Relaxed surfaces of UBC (Cmcm)

Miller indices refer to the conventional cell with roughly a = 3.6 Å, b = 12.0 Å, c = 3.3 Å. A slab's termination, or an adsorbate's site, needn't be the most stable one. Unless it was free, the lattice is the bulk crystal's, which may come from another functional.

A (010) slab (4 B, 4 C and 4 U atoms), relaxed in RPBE:
12
Lattice="3.3086 0 0 0 3.6367 0 0 0 25.4096" pbc="T T F"
C 2.481 0 7.724
U 0.827 1.818 8.085
B 2.481 0 9.308
B 0.827 0 10.124
U 2.481 1.818 11.358
C 0.827 0 11.711
C 2.481 1.818 13.699
U 0.827 0 14.051
B 2.481 1.818 15.285
B 0.827 1.818 16.101
U 2.481 0 17.325
C 0.827 1.818 17.685

A (010) slab with H added as an adsorbate (8 B, 8 C, 1 H and 8 U atoms, net moment 0.4 μB), relaxed in RPBE with the first 16 atoms held:
25
Lattice="3.3086 3.6367 0 -3.3086 3.6367 0 0 0 25.4096" pbc="T T F"
C -0.827 3.637 6.474
C 2.481 3.637 6.474
U 0.827 1.818 6.835
U 0.827 5.455 6.835
B -0.827 3.637 8.059
B 2.481 3.637 8.059
B -2.481 3.637 8.874
B 0.827 3.637 8.874
U -0.827 1.818 10.108
U -0.827 5.455 10.108
C -2.481 3.637 10.461
C 0.827 3.637 10.461
C -0.827 1.818 12.449
C -0.827 5.455 12.449
U -2.481 3.637 12.801
U 0.827 3.637 12.801
B -0.822 1.818 14.035
B -0.829 5.455 14.037
B 0.838 5.455 14.84
B 0.814 1.818 14.871
U 2.495 3.614 16.017
U -0.815 3.659 16.017
C 0.847 5.454 16.426
C 0.94 1.819 16.482
H 0.081 1.821 17.226
